Relaxed surfaces of Mg5Sn3Si2P10 (I-4)

Miller indices refer to the conventional cell with roughly a = 13.0 Å, c = 11.0 Å. A slab's termination, or an adsorbate's site, needn't be the most stable one. Unless it was free, the lattice is the bulk crystal's, which may come from another functional.

A (310) slab (30 Mg, 60 P, 12 Si and 18 Sn atoms), relaxed in r2SCAN+rVV10 with the first 40 atoms held:
120
Lattice="10.9741 0 0 -5.487 20.5253 0 0 0 24.8334" pbc="T T F"
P 9.477 2.114 11.292
P 3.995 6.195 11.265
P -1.428 10.249 11.269
P 3.963 14.327 11.27
Sn 0.065 4.087 11.401
Mg 5.386 4.083 11.424
Mg 0.101 8.241 11.433
Sn 5.422 8.264 11.436
P -1.31 18.463 11.447
Sn 5.552 0.018 11.509
Mg 10.873 0.022 11.485
P -1.31 6.167 11.462
Sn 0 12.315 11.455
Mg 5.487 12.315 11.455
Mg 0.101 16.389 11.477
Sn 5.422 16.366 11.473
P 3.99 1.991 11.618
P 3.963 10.303 11.64
P -1.428 14.381 11.641
P 3.995 18.435 11.644
P -3.99 16.257 13.446
P 1.428 0.186 13.494
Si 2.729 2.031 13.487
Mg 8.251 2.039 13.542
P 1.492 3.915 13.47
P 6.797 4.113 13.498
Mg 2.744 6.158 13.507
Sn 8.231 6.158 13.507
P 6.797 8.203 13.517
P 1.492 8.4 13.545
Mg -2.723 10.276 13.472
Si 2.729 10.285 13.528
P 1.428 12.129 13.521
P 7.011 12.5 13.467
Mg 2.723 14.333 13.494
Si -2.729 14.388 13.485
Mg -2.764 18.508 13.521
Si 2.758 18.452 13.529
P 1.524 20.34 13.548
P 1.497 16.583 13.568
P 3.932 2.012 6.969
P -1.632 6.166 6.958
P 3.881 10.246 6.999
P -1.652 14.368 7.001
P 3.768 18.498 6.985
P -1.4 18.424 7.206
P 9.263 2.066 7.424
P 3.901 6.1 7.415
P -1.633 10.195 7.442
P 3.822 14.251 7.41
Mg 5.353 0.066 7.601
Mg 5.041 16.462 7.647
Mg -0.31 4.185 7.66
Mg 5.215 8.266 7.672
Mg -0.34 12.373 7.673
Sn -0.34 16.227 7.699
Sn 4.959 20.414 7.741
Sn 5.102 3.928 7.757
Sn -0.404 8.037 7.763
Sn 5.108 12.127 7.776
Mg 2.815 2.076 9.295
Si 2.78 6.168 9.349
Mg 8.267 6.183 9.302
P 1.545 8.071 9.313
Mg 2.775 10.309 9.333
P 1.531 16.25 9.348
Sn -2.712 18.478 9.346
P 1.339 0.02 9.36
Si 8.229 2.103 9.405
P 6.968 3.985 9.404
P 1.532 4.278 9.367
Si -2.718 10.249 9.396
P 7.011 12.146 9.392
P 1.452 12.489 9.415
Si 2.745 14.34 9.362
Mg -2.683 14.36 9.37
P -4.156 16.423 9.391
Mg 2.76 18.497 9.365
P 7.004 0.207 9.477
P 6.97 8.385 9.456
P 3.995 2 15.34
P -1.421 14.379 15.319
P 4.021 10.316 15.36
P 4.066 18.453 15.355
P -1.291 6.127 15.53
Sn 5.526 12.324 15.515
Sn 10.949 0.009 15.572
Sn 5.398 4.066 15.581
Sn 0.049 8.224 15.632
P 4.169 14.428 15.626
Sn -0.05 16.48 15.58
Mg 5.643 16.485 15.631
Mg 5.571 0.057 15.661
Mg 0.193 4.114 15.694
Mg 5.483 8.285 15.702
P -1.455 10.259 15.744
Mg 0.027 12.312 15.677
P 9.568 2.124 15.777
P 4.035 6.183 15.755
P -1.475 18.559 15.753
Si 7.806 1.972 17.114
Si 7.79 10.12 17.116
Si -3.183 18.348 17.14
Si 2.343 6.006 17.166
Mg 2.456 2.011 17.315
Mg 7.932 6.194 17.305
Mg 2.46 10.25 17.331
Sn 2.319 14.251 17.284
Mg -3.012 14.374 17.256
Mg 2.435 18.558 17.269
P 6.83 12.061 17.647
P 6.805 3.884 17.656
P 1.39 7.937 17.744
P -4.198 20.253 17.702
P 1.14 16.393 17.795
P 6.835 0.242 17.869
P 1.423 4.253 17.939
P 6.81 8.398 17.884
P -4.113 16.587 17.88
P 1.144 12.295 17.995

A (120) slab (40 Mg, 80 P, 16 Si and 24 Sn atoms), relaxed in r2SCAN+rVV10:
160
Lattice="10.9741 0 0 0 29.0271 0 0 0 25.9553" pbc="T T F"
P 8.961 26.412 7.046
P 0.629 6.574 7.203
P 7.767 19.168 7.211
P 7.792 7.851 7.344
P 7.705 13.455 7.32
P 7.548 24.706 7.26
P 9.018 15.316 7.367
P 9.043 21.048 7.355
P 10.048 5.019 7.465
P 9.064 9.745 7.455
Sn 7.912 28.726 8.201
Sn 0.074 25.629 8.428
Sn 0.055 14.095 8.456
Sn 0.064 19.84 8.482
Sn 0.162 2.759 8.563
Si 8.34 17.411 8.714
Mg 5.965 20.014 8.682
Si 8.311 23.07 8.719
Si 8.548 6.174 8.812
Mg 5.884 8.504 8.787
Sn 10.84 8.462 8.764
Si 8.307 11.667 8.768
Mg 5.864 14.289 8.764
Mg 2.073 12.141 8.919
Mg 5.942 25.675 8.929
Mg 6.632 2.239 9.007
Mg 2.284 5.966 8.99
Mg 2.028 17.786 9.037
Mg 2.014 23.641 9.035
Mg 2.207 0.573 9.142
P 7.043 4.655 9.68
P 9.262 1.435 9.78
P 6.758 10.497 9.946
P 6.89 16.186 9.933
P 4.111 18.874 9.938
P 1.574 9.93 9.955
P 6.787 21.966 9.959
P 1.259 27.425 10.042
P 4.078 7.367 10.15
P 9.694 12.737 10.147
P 3.929 13.345 10.109
P 1.222 15.714 10.138
P 1.145 21.577 10.063
P 9.606 24.31 10.065
P 4.26 1.673 10.162
P 9.598 18.573 10.152
P 3.91 24.834 10.172
P 6.915 27.53 10.213
P 1.462 4.079 10.356
P 9.559 7.206 10.475
Mg 8.293 14.493 11.335
Mg 10.805 0.118 11.389
Sn 5.562 5.726 11.449
Si 2.789 8.741 11.438
Mg 8.219 20.294 11.427
Si 2.62 26.239 11.443
Mg 8.232 3.019 11.496
Sn 5.322 11.76 11.518
Si 2.64 14.622 11.48
Sn 5.447 17.422 11.527
Sn 2.725 20.311 11.483
Si 2.877 2.895 11.579
Mg 8.031 8.829 11.552
Mg 0.223 11.414 11.582
Sn 5.433 23.319 11.589
Mg 8.449 26.019 11.556
Sn 5.486 28.997 11.621
Mg 0.111 5.703 11.724
Mg 10.902 17.206 11.714
Mg 10.938 23.096 11.705
P 1.521 1.508 12.813
P 1.596 7.409 12.833
P 3.905 10.145 12.782
P 3.846 15.988 12.785
P 1.419 24.86 12.83
P 3.924 27.452 12.814
P 4.142 4.219 12.865
P 6.856 13.136 12.948
P 1.494 13.204 12.863
P 9.578 10.172 12.995
P 1.369 18.794 13.007
P 4.091 21.758 12.96
P 7.008 1.395 13.143
P 9.411 4.478 13.141
P 6.906 7.069 13.126
P 6.981 18.726 13.092
P 7.083 24.52 13.122
P 9.629 27.711 13.09
P 9.333 15.942 13.171
P 9.392 21.785 13.173
Mg 5.415 14.724 14.242
Mg 5.598 26.227 14.231
Sn -0.001 2.932 14.334
Mg 5.451 8.834 14.25
Si 8.364 0.008 14.376
Mg 2.962 5.911 14.4
Sn 10.92 8.611 14.367
Sn 10.934 14.508 14.429
Sn 10.809 20.169 14.437
Mg 5.711 20.516 14.373
Mg 2.544 23.101 14.403
Si 8.107 5.69 14.512
Mg 2.732 11.635 14.528
Sn 8.212 11.619 14.472
Si 8.127 17.308 14.475
Si 8.276 23.189 14.517
Sn 0.075 26.204 14.507
Mg 2.745 28.911 14.459
Mg 5.318 2.784 14.567
Mg 2.806 17.437 14.621
P 4.071 24.723 15.481
P 6.949 27.851 15.599
P 1.428 4.4 15.742
P 9.747 1.23 15.794
P 9.397 7.096 15.783
P 4.111 13.357 15.803
P 6.709 16.216 15.817
P 9.416 18.585 15.846
P 4.207 19.193 15.808
P 9.565 24.563 15.805
P 6.746 4.505 15.914
P 4.119 7.62 15.89
P 6.632 10.352 15.892
P 1.3 9.964 15.996
P 9.598 13.056 16.017
P 1.403 15.744 16.022
P 1.27 21.433 16.009
P 7.061 22 16
P 3.774 1.468 16.176
P 1.556 27.275 16.275
Mg 7.694 2.33 16.813
Mg 1.144 0.663 16.949
Mg 7.501 8.289 16.92
Mg 7.515 14.144 16.919
Mg 0.455 6.254 17.026
Mg 7.56 19.789 17.036
Mg 7.771 25.964 16.966
Si 3.061 25.755 17.143
Si 2.824 8.86 17.237
Si 2.853 14.519 17.241
Mg 0.377 17.641 17.192
Si 2.82 20.263 17.187
Mg 0.397 23.426 17.169
Sn 5.353 23.468 17.191
Mg 0.478 11.916 17.273
Sn 5.65 0.144 17.393
Sn 5.561 6.301 17.528
Sn 5.551 12.09 17.474
Sn 5.542 17.835 17.5
Sn 2.424 3.204 17.754
P 3.577 22.185 18.5
P 4.561 26.91 18.49
P 3.556 10.882 18.6
P 3.531 16.613 18.588
P 2.218 18.475 18.635
P 2.305 24.079 18.611
P 2.061 7.224 18.695
P 2.28 12.761 18.744
P 6.116 25.356 18.752
P 3.474 5.518 18.909

A (310) slab (30 Mg, 60 P, 12 Si and 18 Sn atoms), relaxed in r2SCAN+rVV10 with the first 56 atoms held:
120
Lattice="10.9741 0 0 -5.487 20.5253 0 0 0 26.662" pbc="T T F"
P 9.477 2.114 11.292
P 3.995 6.195 11.265
P -1.428 10.249 11.269
P 3.963 14.327 11.27
Sn 0.065 4.087 11.401
Mg 5.386 4.083 11.424
Mg 0.101 8.241 11.433
Sn 5.422 8.264 11.436
P -1.31 18.463 11.447
Sn 5.552 0.018 11.509
Mg 10.873 0.022 11.485
P -1.31 6.167 11.462
Sn 0 12.315 11.455
Mg 5.487 12.315 11.455
Mg 0.101 16.389 11.477
Sn 5.422 16.366 11.473
P 3.99 1.991 11.618
P 3.963 10.303 11.64
P -1.428 14.381 11.641
P 3.995 18.435 11.644
P -3.99 16.257 13.446
P 1.428 0.186 13.494
Si 2.729 2.031 13.487
Mg 8.251 2.039 13.542
P 1.492 3.915 13.47
P 6.797 4.113 13.498
Mg 2.744 6.158 13.507
Sn 8.231 6.158 13.507
P 6.797 8.203 13.517
P 1.492 8.4 13.545
Mg -2.723 10.276 13.472
Si 2.729 10.285 13.528
P 1.428 12.129 13.521
P 7.011 12.5 13.467
Mg 2.723 14.333 13.494
Si -2.729 14.388 13.485
Mg -2.764 18.508 13.521
Si 2.758 18.452 13.529
P 1.524 20.34 13.548
P 1.497 16.583 13.568
P 3.963 2.012 15.375
P 3.99 10.324 15.397
P -1.492 14.405 15.37
P 4.059 18.459 15.374
Mg -0.101 12.293 15.529
Sn 5.552 12.297 15.506
Sn -0.065 16.474 15.541
Mg 5.588 16.451 15.538
Sn 0 0 15.56
Mg 5.487 0 15.56
Mg 0.101 4.074 15.582
Sn 5.422 4.051 15.578
P -1.31 6.148 15.552
Sn 0.065 8.228 15.614
Mg 5.386 8.232 15.591
P 4.178 14.377 15.567
P 3.972 2.014 7.003
P 3.739 18.626 7.006
P 3.578 10.27 7.181
Sn -0.349 7.472 7.306
P -1.285 18.311 7.311
P 9.268 2.229 7.447
P 3.822 6.074 7.414
P -1.577 9.791 7.368
P 3.755 14.293 7.407
Mg 0.795 10.607 7.519
Mg 5.362 0.036 7.612
Mg 4.977 8.269 7.75
Mg 4.915 16.542 7.711
Sn 10.438 0.018 7.753
Sn 5.105 3.957 7.799
Sn 4.976 12.161 7.791
Mg -0.506 4.492 7.854
Sn -0.639 16.006 8.072
Mg 2.794 2.122 9.287
Mg 8.388 6.363 9.291
P 1.367 8.051 9.252
Si -2.644 10.17 9.31
P 7.009 12.084 9.271
P 1.303 12.483 9.333
P 1.533 16.242 9.283
Sn -2.727 18.498 9.336
P 1.338 0.054 9.372
Si 8.215 2.19 9.418
P 7.018 4.12 9.392
P 1.507 4.329 9.354
Si 2.732 6.253 9.375
P 6.894 8.409 9.382
Si 2.685 14.297 9.376
P -4.174 16.422 9.358
Mg 2.712 18.539 9.375
P 7.005 0.274 9.483
Mg -2.759 14.313 9.47
Mg 2.681 10.255 9.593
P -1.47 18.541 15.584
P -1.523 10.192 15.717
P 9.538 2.071 15.789
P 3.993 6.126 15.765
Si 7.753 1.938 17.101
Si 7.732 9.992 17.127
Si 2.288 5.927 17.158
Mg 2.296 18.584 17.224
Mg 2.41 1.97 17.343
Mg 7.921 6.145 17.317
Si -2.867 18.448 17.285
Mg 2.555 10.045 17.447
Mg -2.427 13.704 17.604
P 6.799 3.86 17.663
P 6.746 11.897 17.67
Sn 2.703 14.465 17.724
P -3.592 16.29 17.741
P -4.216 20.173 17.736
P 6.713 0.241 17.818
P 1.332 7.852 17.77
P 6.704 8.274 17.826
P 1.361 12.282 17.783
P 1.002 16.446 17.787
P 1.315 4.191 17.889
P -0.584 12.088 18.461
P -2.069 17.146 18.9

A (101) slab (20 Mg, 40 P, 8 Si and 12 Sn atoms), relaxed in r2SCAN+rVV10 with the first 38 atoms held:
80
Lattice="10.6942 0 0 -2.8153 10.3169 0 0 0 30.7641" pbc="T T F"
Mg 0.284 7.95 11.506
P 4.706 3.529 11.728
Mg 2.443 4.654 11.825
P 6.75 0.537 12.14
Si 4.66 1.359 12.35
P 8.578 4.091 12.735
P 6.415 7.522 12.72
Sn 4.057 8.408 12.713
Mg 6.237 5.001 13.151
P 0.007 0.574 13.494
Mg 8.446 1.717 13.601
P -0.81 7.849 13.827
Si 7.809 8.704 14.04
P 1.586 4.519 14.178
Sn -0.74 5.394 14.39
P 3.887 1.253 14.465
Mg 1.501 2.09 14.892
P 3.141 8.206 15.024
Mg 0.836 9.175 15.223
P 5.408 4.862 15.541
Sn 3.099 5.8 15.696
P 7.754 1.665 16.035
Sn 5.362 2.438 16.128
P 7.063 8.548 16.165
Mg 4.718 9.495 16.531
P 9.199 5.056 16.769
Mg 6.951 6.171 17.023
P 0.485 2.022 17.236
Si 9.098 2.886 17.374
P 0.142 9.102 17.654
Sn -2.248 9.884 17.791
P 2.261 5.615 18.042
Mg -0.06 6.616 18.21
P 4.44 2.114 18.45
Mg 2.166 3.201 18.713
P 3.59 9.371 18.83
Si 1.523 10.252 19.02
P 6.104 6.167 19.412
P -0.114 9.021 6.898
P 2.117 5.658 7.384
Sn 1 0.426 7.6
P 4.371 2.251 7.656
Sn 0.11 6.948 8.137
Mg 2.168 3.271 8.246
P 5.698 6 8.629
Si 3.638 6.622 8.639
Mg 1.363 10.302 8.635
P 8.112 2.965 9.14
Sn 5.656 3.572 9.317
P 3.304 8.69 9.316
P 7.47 9.812 9.542
Mg 7.962 0.533 9.87
P -1.223 6.319 10.123
Mg 7.13 7.398 10.204
P 0.795 3.307 10.451
Si 9.372 4.082 10.592
P 2.696 7.274 10.959
P 3.281 0.113 11.076
Sn 0.891 0.887 11.171
P 8.264 2.744 19.414
Sn 3.744 6.98 19.5
Mg 5.907 3.631 19.847
Mg 8.046 0.405 20.186
P 7.511 9.521 20.157
P -1.182 6.376 20.529
Si 7.469 7.33 20.853
Mg 1.361 0.703 21.226
P 1.292 3.278 21.236
Sn 9.484 3.923 21.233
P 0.862 10.157 21.17
Mg 0.604 7.722 21.564
Si 2.93 4.581 21.895
P 2.911 6.795 21.955
P 4.791 3.583 22.213
P 7.333 0.923 22.573
Mg 5.006 8.644 22.834
P 7.09 7.339 23.022
Mg 6.791 4.84 23.087
Sn 4.79 1.143 23.151
P 8.413 2.751 23.303

A (100) slab (20 Mg, 40 P, 8 Si and 12 Sn atoms), relaxed in r2SCAN+rVV10 with the first 28 atoms held:
80
Lattice="10.9741 0 0 0 12.9813 0 0 0 27.2127" pbc="T T F"
Mg 2.723 5.222 11.734
Si 8.245 5.166 11.725
Sn 0.065 11.683 11.653
Mg 5.386 11.672 11.674
P 3.995 0.745 12.191
P 7.011 6.952 12.339
P 9.665 0.656 12.37
P 1.428 7.32 12.406
Mg 0.101 2.632 12.997
Sn 5.422 2.653 13.008
Si 2.729 9.073 12.982
Mg 8.251 9.063 13.038
P 9.546 4.59 13.477
P 1.492 10.866 13.562
P 6.797 11.044 13.651
P 3.963 4.523 13.846
Mg 2.744 0 14.307
Sn 8.231 0 14.307
Sn 0 6.491 14.307
Mg 5.487 6.491 14.307
P 3.963 8.458 14.768
P 6.797 1.937 14.963
P 1.492 2.115 15.051
P 9.546 8.392 15.136
Si 2.729 3.909 15.631
Mg 8.251 3.919 15.576
Mg 0.101 10.349 15.616
Sn 5.422 10.328 15.605
Sn 7.409 12.918 7.213
P 9.271 11.005 7.414
P 1.933 3.69 7.552
Mg 9.381 8.396 8.012
P 9.278 1.97 8.128
P 1.018 8.211 8.189
Mg 10.674 12.936 8.203
Sn 2.288 6.108 8.337
P 3.436 2.272 8.366
P 6.929 8.876 8.445
Sn 10.788 3.644 9.176
Si 8.092 10.613 9.289
Mg 5.274 3.699 9.355
Mg 2.349 10.042 9.381
P 6.764 12.339 9.69
P 9.379 5.709 9.815
P 4.277 5.915 9.753
P 1.594 12.483 9.766
Mg 8.259 1.289 10.355
Si 2.689 1.435 10.408
Sn 5.716 7.868 10.39
Mg 10.87 7.644 10.505
P 9.502 9.806 10.908
P 1.406 3.127 11.063
P 6.975 3.362 11.165
P 4.014 9.597 11.196
P 1.454 5.71 16.194
P 6.867 6.003 16.183
P 9.687 12.352 16.278
P 4.037 12.277 16.44
Mg 5.306 1.523 16.839
Si 8.176 7.654 16.889
Mg 2.748 7.82 16.924
Sn 0.292 1.19 17.05
P 7.074 9.625 17.436
P 9.704 3.097 17.627
P 3.802 3.409 17.563
P 1.341 9.772 17.736
Mg 7.84 12.074 17.927
Mg 10.683 5.353 17.951
Sn 5.293 5.404 18.082
Si 2.686 11.493 18.111
Si 7.853 2.96 18.748
P 8.819 6.705 18.946
P 1.592 0.271 18.991
P 6.687 1.13 19.056
P 3.871 7.168 19.093
Mg 5.286 9.151 19.078
Mg 4.071 0.682 19.435
P 7.417 5.027 19.551
P 3.932 11.083 19.946
Sn 2.068 9.136 20.177
